Relaxed point defects in Ga2O3 (C2/m)

Each is one defect in a periodic cell, named by the atoms that it adds and removes. Nearby atoms may have rearranged, and its site needn't be the most stable one. Unless it was free, the lattice is the bulk crystal's, which may come from another functional.

Fe in place of one Ga atom (FeGa31O48, charge +2, atomic moments summing to 2.9 μB), loosely relaxed in HSE06:
80
Lattice="7.5162 1.5195 -5.6376 -6.1277 7.5977 -0.0024 4.7393 7.5977 5.6424" pbc="T T T"
O 3.453 6.116 -5.277
Ga 5.304 3.026 -4.597
Ga 5.322 6.023 -4.633
O 7.22 3.031 -4.273
O 1.098 7.603 -4.267
Ga 8.202 4.553 -3.977
Ga 2.086 6.08 -3.987
Ga 2.061 9.118 -3.934
O 5.021 7.723 -3.485
O 4.951 1.51 -3.432
O 4.959 4.566 -3.446
O 2.572 3.043 -2.197
O 2.58 6.095 -2.218
O 8.658 7.6 -2.217
O 2.571 9.122 -2.19
O 2.553 12.148 -2.212
Ga 5.419 4.555 -1.673
Ga -0.661 6.087 -1.681
Ga -0.676 9.098 -1.682
Ga 5.446 7.615 -1.611
Ga 5.44 10.617 -1.607
O 0.296 4.56 -1.359
O 6.406 6.083 -1.424
O 0.307 7.597 -1.352
O 6.436 9.117 -1.386
O 0.27 10.63 -1.366
O 6.409 12.147 -1.416
Ga 2.179 1.542 -1.071
Ga 2.211 4.578 -1.062
Ga 8.328 6.075 -1.045
Ga 2.216 7.6 -1.041
Ga 8.344 9.109 -1.036
Ga 2.19 10.641 -1.036
O 4.088 4.554 -0.36
O 4.093 7.601 -0.358
O 10.216 9.115 -0.352
O 4.085 10.632 -0.361
O 4.086 13.673 -0.356
O -2.023 6.168 -0.324
O -2.025 9.02 -0.316
O 2.058 3.001 0.377
O 2.026 6.08 0.363
O -4.016 7.595 0.435
O 8.151 7.592 0.358
O 2.02 9.105 0.366
O 8.162 10.647 0.351
O 2.023 12.15 0.352
Fe -2.192 7.592 1.021
Ga -2.201 10.688 1.02
Ga 3.916 15.188 1.039
Ga 3.925 6.088 1.063
Ga 3.927 9.121 1.063
Ga 3.922 12.159 1.05
O -0.375 7.592 1.343
O -0.311 4.558 1.358
O 5.834 6.077 1.377
O 5.842 9.12 1.383
O -0.321 10.631 1.376
O 5.844 12.159 1.369
Ga 0.701 6.054 1.658
Ga 6.826 7.598 1.674
Ga 0.697 9.133 1.654
Ga 6.834 10.64 1.664
Ga 0.694 12.156 1.656
O 3.566 4.55 2.209
O 3.577 7.601 2.208
O -2.494 8.981 2.154
O 3.578 10.639 2.205
O 3.572 13.677 2.214
O 1.144 9.096 3.415
O 1.172 12.145 3.434
O 1.139 15.193 3.469
Ga 4.028 7.596 3.98
Ga 4.048 10.636 3.969
Ga -2.101 12.158 3.984
O 5.028 9.111 4.289
O -1.104 13.677 4.285
Ga 0.811 10.614 4.574
Ga 0.788 13.648 4.56
O 2.701 10.643 5.263

Fe in place of one Ga atom (FeGa31O48, charge +1, atomic moments summing to 2 μB), loosely relaxed in HSE06:
80
Lattice="7.5162 1.5195 -5.6376 -6.1277 7.5977 -0.0024 4.7393 7.5977 5.6424" pbc="T T T"
O 3.433 6.092 -5.282
Ga 5.314 3.037 -4.594
Ga 5.316 6.065 -4.61
O 7.232 3.027 -4.27
O 1.107 7.608 -4.27
Ga 8.209 4.554 -3.975
Ga 2.085 6.079 -3.982
Ga 2.091 9.117 -3.946
O 5.013 7.68 -3.48
O 4.962 1.517 -3.432
O 4.967 4.569 -3.441
O 2.565 3.043 -2.202
O 2.565 6.088 -2.211
O 8.655 7.605 -2.216
O 2.562 9.119 -2.187
O 2.551 12.151 -2.207
Ga 5.42 4.561 -1.665
Ga -0.684 6.082 -1.67
Ga 5.429 7.614 -1.656
Ga -0.692 9.108 -1.669
Ga 5.426 10.616 -1.656
O 0.292 4.559 -1.368
O 6.408 6.086 -1.402
O 0.297 7.597 -1.367
O 6.426 9.116 -1.372
O 0.277 10.635 -1.37
O 6.409 12.143 -1.402
Ga 2.199 1.538 -1.059
Ga 2.205 4.568 -1.051
Ga 8.326 6.08 -1.046
Ga 2.206 7.596 -1.038
Ga 8.332 9.113 -1.036
Ga 2.193 10.639 -1.035
O 4.087 4.555 -0.356
O 4.093 7.598 -0.363
O 10.219 9.116 -0.356
O 4.089 10.631 -0.365
O 4.091 13.678 -0.36
O -2.025 6.125 -0.328
O -2.026 9.064 -0.321
O 2.042 3.02 0.366
O 2.019 6.084 0.367
O -4.008 7.594 0.423
O 8.157 7.595 0.363
O 2.017 9.104 0.371
O 8.164 10.641 0.358
O 2.03 12.154 0.355
Fe -2.196 7.591 0.994
Ga -2.203 10.647 1.037
Ga 3.925 12.156 1.046
Ga 3.925 15.193 1.042
Ga 3.924 6.08 1.054
Ga 3.926 9.117 1.053
O -0.38 7.594 1.336
O -0.301 4.552 1.364
O 5.836 6.077 1.38
O 5.84 9.118 1.385
O -0.304 10.639 1.373
O 5.84 12.158 1.371
Ga 0.68 6.067 1.657
Ga 6.827 7.597 1.673
Ga 0.678 9.123 1.656
Ga 6.83 10.638 1.663
Ga 0.699 12.157 1.66
O 3.574 4.549 2.207
O 3.584 7.597 2.207
O -2.501 9.026 2.155
O 3.583 10.635 2.205
O 3.58 13.677 2.209
O 1.141 9.099 3.418
O 1.172 12.145 3.435
O 1.15 15.192 3.462
Ga 4.036 7.595 3.98
Ga 4.046 10.632 3.976
Ga -2.09 12.154 3.98
O 5.036 9.109 4.285
O -1.094 13.676 4.281
Ga 0.809 10.619 4.585
Ga 0.809 13.651 4.577
O 2.703 10.64 5.272

Fe in place of one Ga atom (FeGa31O48, atomic moments summing to 4.8 μB), relaxed in HSE06:
80
Lattice="7.5162 1.5195 -5.6376 -6.1277 7.5977 -0.0024 4.7393 7.5977 5.6424" pbc="T T T"
O 3.423 6.074 -5.278
Ga 5.312 3.037 -4.595
Ga 5.319 6.071 -4.604
O 7.221 3.041 -4.265
O 1.092 7.592 -4.267
Ga 8.214 4.558 -3.974
Ga 2.085 6.074 -3.981
Ga 2.076 9.115 -3.985
O 4.969 1.515 -3.44
O 4.969 4.556 -3.439
O 4.963 7.577 -3.417
O 2.542 3.04 -2.207
O 2.542 6.078 -2.208
O 8.682 7.593 -2.198
O 2.547 9.112 -2.212
O 2.549 12.154 -2.203
Ga 5.432 4.556 -1.668
Ga -0.702 6.073 -1.665
Ga -0.703 9.118 -1.668
Ga 5.433 7.588 -1.645
Ga 5.433 10.641 -1.647
O 0.293 4.556 -1.375
O 6.426 6.072 -1.368
O 0.283 7.596 -1.373
O 6.419 9.115 -1.381
O 0.295 10.635 -1.379
O 6.421 12.159 -1.37
Ga 2.203 10.632 -1.05
Ga 2.204 1.518 -1.045
Ga 2.203 4.558 -1.049
Ga 8.335 6.075 -1.039
Ga 2.197 7.595 -1.05
Ga 8.332 9.116 -1.045
O 4.097 4.563 -0.365
O -2.041 6.047 -0.374
O 4.091 7.599 -0.358
O -2.039 9.143 -0.375
O 10.223 9.115 -0.357
O 4.094 10.635 -0.357
O 4.097 13.671 -0.362
O -4.118 7.595 0.341
O 2.031 3.041 0.362
O 2.038 6.075 0.357
O 8.16 7.597 0.361
O 2.039 9.118 0.355
O 8.159 10.633 0.361
O 2.034 12.152 0.361
Ga 3.928 6.082 1.044
Ga 3.927 9.118 1.048
Ga -2.201 10.642 1.029
Ga 3.923 12.154 1.048
Ga 3.923 15.19 1.043
Fe -2.198 7.595 1.08
O -0.288 4.561 1.378
O 5.838 6.08 1.372
O -0.267 7.597 1.382
O 5.838 9.115 1.371
O -0.291 10.633 1.371
O 5.834 12.153 1.373
Ga 0.716 6.073 1.666
Ga 6.829 7.598 1.667
Ga 0.714 9.122 1.663
Ga 6.825 10.636 1.664
Ga 0.696 12.156 1.66
O 3.584 4.561 2.198
O 3.579 7.6 2.205
O -2.553 9.136 2.217
O 3.578 10.635 2.207
O 3.579 13.673 2.204
O 1.162 9.118 3.437
O 1.153 12.151 3.432
O 1.164 15.194 3.435
Ga 4.043 7.596 3.978
Ga 4.042 10.635 3.979
Ga -2.088 12.155 3.969
O 5.031 9.117 4.262
O -1.098 13.673 4.26
Ga 0.814 10.636 4.594
Ga 0.814 13.673 4.593
O 2.705 10.632 5.279

Fe in place of one Ga atom (FeGa31O48, charge -1, atomic moments summing to 3.9 μB), relaxed in HSE06:
80
Lattice="7.5162 1.5195 -5.6376 -6.1277 7.5977 -0.0024 4.7393 7.5977 5.6424" pbc="T T T"
O 3.404 6.044 -5.286
Ga 5.325 3.03 -4.597
Ga 5.316 6.077 -4.589
O 7.235 3.037 -4.258
O 1.102 7.593 -4.264
Ga 8.229 4.555 -3.967
Ga 2.094 6.075 -3.975
Ga 2.107 9.113 -3.99
O 4.981 1.512 -3.444
O 4.973 4.532 -3.437
O 4.89 7.471 -3.385
O 2.53 3.047 -2.219
O 2.521 6.074 -2.198
O 8.688 7.591 -2.188
O 2.54 9.109 -2.205
O 2.54 12.162 -2.191
Ga 5.436 4.56 -1.666
Ga -0.715 6.068 -1.659
Ga 5.418 7.581 -1.671
Ga -0.709 9.131 -1.662
Ga 5.419 10.644 -1.679
O 0.293 4.555 -1.384
O 0.272 7.599 -1.379
O 6.406 9.113 -1.379
O 0.308 10.642 -1.382
O 6.424 12.154 -1.357
O 6.43 6.072 -1.345
Ga 2.219 1.519 -1.039
Ga 2.199 4.554 -1.044
Ga 8.334 6.079 -1.034
Ga 2.188 7.594 -1.042
Ga 8.323 9.117 -1.049
Ga 2.21 10.634 -1.048
O 4.099 4.583 -0.366
O -2.05 5.948 -0.406
O 4.089 7.604 -0.352
O 10.23 9.11 -0.361
O -2.047 9.243 -0.412
O 4.098 10.636 -0.352
O 4.105 13.671 -0.364
O 2.012 3.066 0.347
O -4.156 7.595 0.295
O 2.039 6.078 0.358
O 8.167 7.6 0.365
O 2.043 9.126 0.356
O 8.161 10.62 0.363
O 2.04 12.158 0.367
Ga 3.93 6.089 1.038
Ga 3.929 9.12 1.043
Ga -2.205 10.634 1.037
Ga 3.928 12.153 1.046
Ga 3.936 15.19 1.043
Fe -2.197 7.594 1.062
O -0.278 4.553 1.391
O 5.843 6.084 1.375
O -0.221 7.597 1.395
O 5.839 9.114 1.371
O -0.281 10.637 1.37
O 5.833 12.156 1.374
Ga 0.714 6.074 1.671
Ga 6.835 7.6 1.668
Ga 0.713 9.119 1.668
Ga 6.823 10.638 1.657
Ga 0.696 12.156 1.66
O 3.588 4.582 2.194
O 3.584 7.605 2.208
O -2.628 9.239 2.245
O 3.583 10.636 2.21
O 3.587 13.674 2.198
O 1.169 9.122 3.445
O 1.145 12.143 3.427
O 1.184 15.193 3.427
Ga 4.055 7.594 3.98
Ga 4.042 10.636 3.985
Ga -2.079 12.147 3.962
O -1.091 13.667 4.25
O 5.037 9.119 4.251
Ga 0.813 10.636 4.6
Ga 0.83 13.672 4.604
O 2.709 10.61 5.286

Fe in place of one Ga atom (FeGa31O48, charge +3, atomic moments summing to 2 μB), loosely relaxed in HSE06:
80
Lattice="7.5162 1.5195 -5.6376 -6.1277 7.5977 -0.0024 4.7393 7.5977 5.6424" pbc="T T T"
O 3.456 6.113 -5.282
Ga 5.306 3.03 -4.597
Ga 5.323 6.025 -4.634
O 7.223 3.032 -4.281
O 1.102 7.605 -4.284
Ga 8.206 4.555 -3.982
Ga 2.095 6.082 -3.99
Ga 2.066 9.122 -3.932
O 5.012 7.726 -3.482
O 4.96 1.511 -3.429
O 4.96 4.567 -3.445
O 2.568 3.037 -2.204
O 2.573 6.094 -2.218
O 8.662 7.601 -2.219
O 2.564 9.124 -2.186
O 2.552 12.15 -2.215
Ga 5.419 4.555 -1.67
Ga -0.656 6.089 -1.671
Ga -0.672 9.1 -1.673
Ga 5.443 7.614 -1.61
Ga 5.438 10.615 -1.608
O 0.298 4.561 -1.359
O 6.407 6.085 -1.415
O 0.311 7.599 -1.354
O 6.438 9.115 -1.373
O 0.27 10.632 -1.361
O 6.414 12.142 -1.403
Ga 2.185 1.54 -1.069
Ga 2.209 4.574 -1.064
Ga 8.326 6.07 -1.046
Ga 2.212 7.601 -1.041
Ga 8.344 9.108 -1.033
Ga 2.186 10.642 -1.037
O 4.082 4.553 -0.363
O 4.089 7.601 -0.356
O 10.212 9.114 -0.353
O 4.082 10.632 -0.36
O 4.083 13.675 -0.355
O -2.022 6.17 -0.321
O -2.028 9.019 -0.316
O 8.166 10.646 0.349
O 2.062 3.003 0.373
O 2.029 6.083 0.366
O -4.018 7.594 0.436
O 8.155 7.591 0.357
O 2.022 9.107 0.374
O 2.026 12.151 0.357
Fe -2.199 7.595 1.025
Ga -2.204 10.686 1.017
Ga 3.918 12.161 1.043
Ga 3.915 15.193 1.035
Ga 3.919 6.078 1.053
Ga 3.917 9.122 1.053
O -0.379 7.591 1.341
O -0.313 4.556 1.359
O 5.827 6.08 1.369
O 5.836 9.121 1.369
O -0.327 10.632 1.377
O 5.842 12.162 1.355
Ga 0.685 9.134 1.648
Ga 0.685 12.155 1.649
Ga 0.694 6.054 1.651
Ga 6.823 7.596 1.666
Ga 6.835 10.641 1.659
O 3.566 4.55 2.215
O 3.584 7.598 2.219
O -2.507 8.981 2.159
O 3.587 10.639 2.207
O 3.581 13.68 2.215
O 1.149 9.094 3.412
O 1.171 12.149 3.427
O 1.135 15.191 3.458
Ga 4.038 7.595 3.997
Ga 4.054 10.637 3.98
Ga -2.1 12.151 3.987
O 5.033 9.11 4.295
O -1.1 13.67 4.3
Ga 0.819 10.618 4.577
Ga 0.8 13.65 4.564
O 2.701 10.642 5.263
